Relaxed crystal structures

Li3CrV4O8 (C2/m), relaxed in r2SCAN+U:
{"group": "C2/m", "cell": {"a": 10.056, "b": 5.925, "c": 5.917, "beta": 124.61}, "sites": [["Li", "2a", 0, 0, 0], ["Li", "4e", 0.25, 0.25, 0], ["Cr", "2b", 0, 0.5, 0], ["V", "2c", 0, 0, 0.5], ["V", "2d", 0, 0.5, 0.5], ["V", "4f", 0.25, 0.25, 0.5], ["O", "4i", 0.2519, 0, 0.2725], ["O", "4i", 0.2582, 0, 0.7563], ["O", "8j", 0.0042, 0.2599, 0.2465]]}

Li4V7O12 (P-1), relaxed in r2SCAN+U:
{"group": "P-1", "cell": {"a": 5.839, "b": 8.925, "c": 5.106, "alpha": 90.48, "beta": 73.63, "gamma": 120.09}, "sites": [["V", "1a", 0, 0, 0], ["Li", "2i", -0.0109, 0.3329, 0.0079], ["Li", "2i", 0.5038, 0.3341, 0.0014], ["V", "2i", -0.0072, 0.1693, 0.5152], ["V", "2i", 0.4949, 0.1665, 0.5011], ["V", "1g", 0, 0.5, 0.5], ["V", "1h", 0.5, 0.5, 0.5], ["O", "2i", 0.2455, 0.2523, 0.7469], ["O", "2i", 0.7573, 0.26, 0.7224], ["O", "2i", 0.2669, 0.5907, 0.73], ["O", "2i", 0.7568, 0.5823, 0.7261], ["O", "2i", 0.2539, 0.9221, 0.7197], ["O", "2i", 0.766, 0.9113, 0.7209]]}
